Relaxed structures: Ga2AlAsSe3

Films of Ga2AlAsSe3 with (010) faces were cut to different thicknesses. Each has the bulk's composition, and bare surfaces. Indices refer to the conventional cell of the ordered crystal (Cm). The in-plane lattice was held at the bulk's, and all atoms relaxed.

The (010) surface of Ga2AlAsSe3 (Cm), 3.9 Å film, relaxed in HSE06:
14
Lattice="6.8548 0.0146 0 -2.0539 12.9774 0 0 0 14.9361" pbc="T T F"
Se 5.998 4.346 5.954
As 1.137 0.986 6.291
Se 3.674 7.593 6.401
Se 1.457 10.772 6.536
Ga 5.598 6.379 7.033
Al 0.889 3.281 7.076
Ga 3.11 0.018 7.234
Ga 2.083 6.507 7.702
Al -0.138 9.77 7.86
Ga 4.571 12.867 7.903
Se 2.484 4.283 8.4
Se 4.701 1.104 8.535
As 0.11 7.474 8.645
Se 4.971 10.835 8.982

The (010) surface of Ga2AlAsSe3 (Cm), 3.9 Å film, relaxed in PBEsol:
14
Lattice="6.7825 -0.0004 0 -2.0602 12.8231 0 0 0 14.9361" pbc="T T F"
Se 5.87 4.284 5.945
As 1.124 0.934 6.204
Se 3.639 7.593 6.496
Se 1.475 10.593 6.611
Al 0.847 3.214 7.039
Ga 5.524 6.29 7.076
Ga 3.081 0.01 7.211
Ga 2.051 6.422 7.725
Al -0.184 9.626 7.897
Ga 4.494 12.702 7.86
Se 2.505 4.181 8.325
Se 4.669 1.181 8.44
As 0.094 7.345 8.732
Se 4.84 10.695 8.992

The (010) surface of Ga2AlAsSe3 (Cm), 3.9 Å film, relaxed in r2SCAN:
14
Lattice="6.8321 0.0108 0 -2.0542 12.9238 0 0 0 14.9361" pbc="T T F"
Se 5.956 4.32 5.966
As 1.134 0.973 6.285
Se 3.66 7.58 6.421
Se 1.467 10.718 6.558
Ga 5.572 6.349 7.043
Al 0.882 3.262 7.071
Ga 3.101 0.018 7.229
Ga 2.074 6.48 7.707
Al -0.145 9.724 7.865
Ga 4.545 12.81 7.893
Se 2.494 4.257 8.379
Se 4.687 1.118 8.515
As 0.107 7.435 8.651
Se 4.929 10.782 8.97

The (010) surface of Ga2AlAsSe3 (Cm), 3.9 Å film, relaxed in r2SCAN+D3(BJ)-ATM:
14
Lattice="6.7945 -0.0006 0 -2.0644 12.8484 0 0 0 14.9361" pbc="T T F"
Se 5.915 4.289 5.946
As 1.12 0.953 6.257
Se 3.627 7.548 6.425
Se 1.452 10.639 6.566
Ga 5.528 6.301 7.047
Al 0.871 3.236 7.053
Ga 3.086 0.017 7.218
Ga 2.053 6.441 7.718
Al -0.161 9.66 7.883
Ga 4.495 12.726 7.889
Se 2.484 4.215 8.37
Se 4.659 1.123 8.511
As 0.088 7.377 8.679
Se 4.883 10.713 8.99

The (010) surface of Ga2AlAsSe3 (Cm), 5.8 Å film, relaxed in HSE06:
21
Lattice="6.8548 0.0146 0 -2.0539 12.9774 0 0 0 16.8722" pbc="T T F"
Se -0.306 4.67 5.382
As 0.732 0.933 6.209
Se 3.64 7.067 6.316
Se 1.216 10.702 6.409
Al 0.975 3.263 6.699
Ga -1.003 6.45 6.736
Ga 0.776 12.926 6.817
Ga 6.715 0.06 8.436
Se 4.359 1.05 8.436
Se 2.327 4.164 8.436
Ga 2.639 6.749 8.436
As 0.305 7.597 8.436
Al 0.033 10.183 8.436
Se 4.597 10.679 8.436
Ga -1.003 6.45 10.136
Ga 0.776 12.926 10.055
Al 0.975 3.263 10.173
Se 1.216 10.702 10.463
Se 3.64 7.067 10.556
As 0.732 0.933 10.663
Se -0.306 4.67 11.49

The (010) surface of Ga2AlAsSe3 (Cm), 5.8 Å film, relaxed in PBEsol:
21
Lattice="6.7825 -0.0004 0 -2.0602 12.8231 0 0 0 16.8722" pbc="T T F"
Se -0.395 4.567 5.439
As 0.725 0.885 6.204
Se 3.563 7.05 6.313
Se 1.228 10.555 6.417
Al 0.965 3.207 6.736
Ga 5.747 6.384 6.759
Ga 0.767 12.771 6.837
Ga 6.659 0.021 8.436
Se 4.35 1.081 8.436
Se 2.382 4.109 8.436
Ga 2.599 6.678 8.436
As 0.286 7.521 8.436
Al 0.008 10.075 8.436
Se 4.484 10.49 8.436
Ga 0.767 12.771 10.035
Al 0.965 3.207 10.136
Ga 5.747 6.384 10.113
Se 1.228 10.555 10.455
Se 3.563 7.05 10.559
As 0.725 0.885 10.668
Se -0.395 4.567 11.433

The (010) surface of Ga2AlAsSe3 (Cm), 5.8 Å film, relaxed in r2SCAN:
21
Lattice="6.8321 0.0108 0 -2.0542 12.9238 0 0 0 16.8722" pbc="T T F"
Se -0.379 4.616 5.437
As 0.76 0.918 6.213
Se 3.604 7.088 6.322
Se 1.227 10.651 6.411
Al 0.978 3.243 6.714
Ga 5.795 6.441 6.752
Ga 0.799 12.872 6.82
Ga 6.715 0.042 8.436
Se 4.381 1.056 8.436
Se 2.35 4.15 8.436
Ga 2.608 6.731 8.436
As 0.285 7.564 8.436
Al 0.037 10.133 8.436
Se 4.577 10.614 8.436
Ga 5.795 6.441 10.121
Ga 0.799 12.872 10.052
Al 0.978 3.243 10.158
Se 3.604 7.088 10.55
Se 1.227 10.651 10.461
As 0.76 0.918 10.659
Se -0.379 4.616 11.435

The (010) surface of Ga2AlAsSe3 (Cm), 5.8 Å film, relaxed in r2SCAN+D3(BJ)-ATM:
21
Lattice="6.7945 -0.0006 0 -2.0644 12.8484 0 0 0 16.8722" pbc="T T F"
Se -0.442 4.555 5.476
As 0.769 0.9 6.212
Se 3.548 7.081 6.321
Se 1.235 10.577 6.416
Al 0.971 3.218 6.725
Ga 5.724 6.399 6.754
Ga 0.801 12.795 6.819
Ga 6.692 0.025 8.436
Se 4.379 1.063 8.436
Se 2.357 4.123 8.436
Ga 2.572 6.695 8.436
As 0.257 7.517 8.436
Al 0.036 10.069 8.436
Se 4.539 10.527 8.436
Al 0.971 3.218 10.147
Ga 5.724 6.399 10.118
Ga 0.801 12.795 10.053
Se 1.235 10.577 10.457
Se 3.548 7.081 10.551
As 0.769 0.9 10.661
Se -0.442 4.555 11.397

The (010) surface of Ga2AlAsSe3 (Cm), 7.7 Å film, relaxed in HSE06:
28
Lattice="6.8548 0.0146 0 -2.0539 12.9774 0 0 0 18.8083" pbc="T T F"
Se -0.517 4.391 5.59
Se 3.459 7.225 6.042
Se 1.261 10.951 6.387
Ga 5.592 6.405 6.478
As 0.738 1.046 6.688
Ga 2.893 0.124 7.204
Al 0.429 3.416 7.505
Ga 2.402 6.505 8.039
As 0.167 7.53 8.071
Al 0.363 10.031 8.329
Se 2.591 4.071 8.373
Ga 0.056 0.019 8.777
Se 4.557 0.95 8.794
Se 4.999 10.543 9.148
Se 6.026 4.054 9.66
Ga -0.971 6.507 10.031
Se 3.53 7.438 10.014
Se 1.564 10.56 10.435
Al 1.39 3.543 10.48
As 1.194 1.041 10.738
Ga 3.429 0.016 10.769
Al -0.598 9.904 11.303
Ga 1.866 6.613 11.604
As -0.289 7.535 12.121
Ga 4.565 12.894 12.33
Se 2.288 4.462 12.421
Se 4.486 0.736 12.766
Se -1.543 10.88 13.219

The (010) surface of Ga2AlAsSe3 (Cm), 7.7 Å film, relaxed in PBEsol:
28
Lattice="6.7825 -0.0004 0 -2.0602 12.8231 0 0 0 18.8083" pbc="T T F"
Se -0.6 4.3 5.624
Se 3.388 7.205 6.067
Se 1.298 10.808 6.393
Ga 5.49 6.318 6.504
As 0.713 1.014 6.662
Ga 2.865 0.12 7.211
Al 0.4 3.359 7.535
Ga 2.371 6.419 8.055
As 0.149 7.431 8.089
Al 0.374 9.917 8.338
Se 2.603 3.995 8.353
Ga 0.053 0.007 8.764
Se 4.515 0.984 8.79
Se 4.906 10.372 9.116
Se 5.936 3.96 9.692
Ga -0.977 6.419 10.045
Se 3.484 7.395 10.018
Al 1.404 3.505 10.47
Se 1.573 10.407 10.455
As 1.179 1.019 10.72
Ga 3.401 0.007 10.753
Al -0.63 9.77 11.274
Ga 1.835 6.532 11.597
As -0.317 7.426 12.146
Ga 4.46 12.729 12.304
Se 2.328 4.397 12.415
Se 4.419 0.794 12.742
Se -1.63 10.711 13.184

The (010) surface of Ga2AlAsSe3 (Cm), 7.7 Å film, relaxed in r2SCAN:
28
Lattice="6.8321 0.0108 0 -2.0542 12.9238 0 0 0 18.8083" pbc="T T F"
Se -0.574 4.364 5.61
Se 3.445 7.244 6.062
Se 1.286 10.894 6.398
Ga 5.559 6.389 6.491
As 0.735 1.028 6.684
Ga 2.886 0.116 7.196
Al 0.417 3.393 7.504
Ga 2.394 6.482 8.043
As 0.165 7.493 8.077
Se 2.59 4.05 8.349
Al 0.376 9.984 8.337
Ga 0.056 0.012 8.772
Se 4.542 0.947 8.786
Se 4.977 10.486 9.13
Se 6.004 4.024 9.679
Ga -0.971 6.474 10.036
Se 3.515 7.409 10.022
Al 1.403 3.522 10.471
Se 1.563 10.511 10.459
As 1.192 1.031 10.731
Ga 3.421 0.02 10.766
Al -0.61 9.855 11.304
Ga 1.859 6.577 11.613
As -0.292 7.49 12.125
Ga 4.532 12.851 12.318
Se 2.313 4.432 12.41
Se 4.472 0.782 12.746
Se -1.601 10.826 13.199

The (010) surface of Ga2AlAsSe3 (Cm), 7.7 Å film, relaxed in r2SCAN+D3(BJ)-ATM:
28
Lattice="6.7945 -0.0006 0 -2.0644 12.8484 0 0 0 18.8083" pbc="T T F"
Se -0.619 4.326 5.631
Se 3.409 7.238 6.075
Se 1.302 10.817 6.408
Ga 5.507 6.351 6.501
As 0.725 1.011 6.671
Ga 2.875 0.111 7.187
Al 0.401 3.364 7.512
Ga 2.373 6.442 8.047
As 0.151 7.443 8.094
Se 2.582 4.017 8.339
Al 0.373 9.921 8.342
Ga 0.05 0.002 8.759
Se 4.516 0.946 8.782
Se 4.93 10.4 9.115
Se 5.963 3.976 9.693
Ga -0.982 6.426 10.049
Se 3.484 7.371 10.027
Al 1.405 3.497 10.466
Se 1.549 10.441 10.469
As 1.183 1.019 10.714
Ga 3.405 0.018 10.761
Al -0.632 9.788 11.297
Ga 1.843 6.535 11.621
As -0.307 7.435 12.137
Ga 4.474 12.775 12.307
Se 2.334 4.393 12.4
Se 4.441 0.813 12.733
Se -1.651 10.75 13.178

The (010) surface of Ga2AlAsSe3 (Cm), 9.7 Å film, relaxed in HSE06:
35
Lattice="6.8548 0.0146 0 -2.0539 12.9774 0 0 0 20.7444" pbc="T T F"
Se -0.47 4.54 5.524
As 0.866 0.975 6.202
Se 3.543 7.12 6.331
Se 1.327 10.728 6.452
Ga 5.702 6.382 6.804
Al 0.942 3.288 6.853
Ga 0.863 12.944 6.904
Al 0.019 10.108 8.33
Se 4.61 10.643 8.312
Ga 4.73 12.989 8.307
Se 4.483 1.045 8.438
Ga 2.46 6.639 8.377
As 0.19 7.574 8.398
Se 2.443 4.138 8.491
Ga 3.278 0.103 10.372
As 0.97 0.957 10.372
Al 1.069 3.421 10.372
Se 5.737 4.252 10.372
Ga -0.912 6.607 10.372
Se 3.61 7.496 10.372
Se 1.316 10.648 10.372
Se 4.483 1.045 12.306
Se 2.443 4.138 12.253
As 0.19 7.574 12.346
Ga 2.46 6.639 12.368
Al 0.019 10.108 12.414
Se 4.61 10.643 12.432
Ga 4.73 12.989 12.437
Ga 0.863 12.944 13.84
Al 0.942 3.288 13.891
Ga 5.702 6.382 13.941
Se 1.327 10.728 14.293
Se 3.543 7.12 14.414
As 0.866 0.975 14.542
Se -0.47 4.54 15.221

The (010) surface of Ga2AlAsSe3 (Cm), 9.7 Å film, relaxed in PBEsol:
35
Lattice="6.7825 -0.0004 0 -2.0602 12.8231 0 0 0 20.7444" pbc="T T F"
Se -0.585 4.42 5.611
As 0.845 0.935 6.212
Se 3.472 7.124 6.35
Se 1.341 10.589 6.487
Ga 5.596 6.304 6.834
Al 0.891 3.228 6.936
Ga 0.836 12.795 6.946
Se 4.494 10.448 8.323
Ga 4.649 12.792 8.317
Ga 2.434 6.566 8.395
As 0.175 7.481 8.413
Al -0.002 9.997 8.354
Se 4.461 1.084 8.455
Se 2.492 4.075 8.495
Ga 3.264 0.099 10.372
As 0.961 0.921 10.372
Al 1.093 3.378 10.372
Se 5.66 4.143 10.372
Ga -0.929 6.519 10.372
Se 3.568 7.475 10.372
Se 1.345 10.497 10.372
Se 2.492 4.075 12.249
Se 4.461 1.084 12.29
Ga 2.434 6.566 12.349
As 0.175 7.481 12.332
Al -0.002 9.997 12.39
Se 4.494 10.448 12.421
Ga 4.649 12.792 12.428
Al 0.891 3.228 13.808
Ga 0.836 12.795 13.798
Ga 5.596 6.304 13.911
Se 1.341 10.589 14.257
Se 3.472 7.124 14.394
As 0.845 0.935 14.532
Se -0.585 4.42 15.134

The (010) surface of Ga2AlAsSe3 (Cm), 9.7 Å film, relaxed in r2SCAN:
35
Lattice="6.8321 0.0108 0 -2.0542 12.9238 0 0 0 20.7444" pbc="T T F"
Se -0.526 4.498 5.562
As 0.871 0.96 6.209
Se 3.52 7.131 6.343
Se 1.325 10.676 6.45
Ga 5.662 6.359 6.817
Al 0.932 3.267 6.862
Ga 0.864 12.887 6.906
Al 0.021 10.06 8.334
Se 4.587 10.583 8.321
Ga 4.715 12.924 8.314
Se 4.481 1.048 8.438
Ga 2.446 6.619 8.381
As 0.181 7.537 8.402
Se 2.447 4.122 8.485
Ga 3.278 0.106 10.372
As 0.976 0.948 10.372
Al 1.076 3.407 10.372
Se 5.714 4.221 10.372
Ga -0.921 6.579 10.372
Se 3.592 7.485 10.372
Se 1.326 10.601 10.372
Se 4.481 1.048 12.306
Se 2.447 4.122 12.259
As 0.181 7.537 12.343
Ga 2.446 6.619 12.363
Al 0.021 10.06 12.411
Se 4.587 10.583 12.423
Ga 4.715 12.924 12.43
Ga 0.864 12.887 13.839
Al 0.932 3.267 13.883
Ga 5.662 6.359 13.927
Se 1.325 10.676 14.294
Se 3.52 7.131 14.402
As 0.871 0.96 14.535
Se -0.526 4.498 15.182

The (010) surface of Ga2AlAsSe3 (Cm), 9.7 Å film, relaxed in r2SCAN+D3(BJ)-ATM:
35
Lattice="6.7945 -0.0006 0 -2.0644 12.8484 0 0 0 20.7444" pbc="T T F"
Se -0.585 4.439 5.606
As 0.868 0.94 6.213
Se 3.475 7.121 6.347
Se 1.317 10.602 6.462
Ga 5.6 6.317 6.826
Al 0.914 3.238 6.882
Ga 0.853 12.81 6.912
Al 0.011 9.998 8.346
Se 4.539 10.496 8.343
Ga 4.672 12.832 8.321
Se 4.47 1.057 8.441
Ga 2.421 6.583 8.385
As 0.162 7.489 8.41
Se 2.447 4.094 8.486
Ga 3.277 0.109 10.372
As 0.98 0.939 10.372
Al 1.076 3.388 10.372
Se 5.672 4.168 10.372
Ga -0.937 6.533 10.372
Se 3.559 7.452 10.372
Se 1.326 10.534 10.372
Se 4.47 1.057 12.303
Se 2.447 4.094 12.258
As 0.162 7.489 12.335
Ga 2.421 6.583 12.36
Al 0.011 9.998 12.398
Se 4.539 10.496 12.401
Ga 4.672 12.832 12.423
Ga 0.853 12.81 13.832
Al 0.914 3.238 13.862
Ga 5.6 6.317 13.919
Se 1.317 10.602 14.282
Se 3.475 7.121 14.397
As 0.868 0.94 14.531
Se -0.585 4.439 15.139
